Relaxed crystal structures

AgSbO3 (R-3), relaxed in HSE06+D3:
{"group": "R-3", "cell": {"a": 5.3, "c": 16.624}, "sites": [["Ag", "6c", 0, 0, 0.1386], ["Sb", "6c", 0, 0, 0.3371], ["O", "18f", 0.0065, 0.3887, 0.9334]]}

CsSbO3 (R-3), relaxed in HSE06+D3:
{"group": "R-3", "cell": {"a": 5.419, "c": 21.476}, "sites": [["Cs", "6c", 0, 0, 0.1299], ["Sb", "6c", 0, 0, 0.3339], ["O", "18f", -0.0014, 0.4066, 0.0529]]}

TlSbO3 (R-3), relaxed in HSE06+D3:
{"group": "R-3", "cell": {"a": 5.292, "c": 21.108}, "sites": [["Tl", "6c", 0, 0, 0.1248], ["Sb", "6c", 0, 0, 0.3335], ["O", "18f", -0.0001, 0.3809, 0.0521]]}

NaSbO3 (R-3), relaxed in HSE06+D3:
{"group": "R-3", "cell": {"a": 5.264, "c": 15.611}, "sites": [["Na", "6c", 0, 0, 0.1399], ["Sb", "6c", 0, 0, 0.3396], ["O", "18f", 0.0104, 0.3872, 0.929]]}

KSbO3 (R-3), relaxed in HSE06+D3:
{"group": "R-3", "cell": {"a": 5.347, "c": 18.016}, "sites": [["K", "6c", 0, 0, 0.1423], ["Sb", "6c", 0, 0, 0.3362], ["O", "18f", 0.005, 0.3986, 0.9375]]}
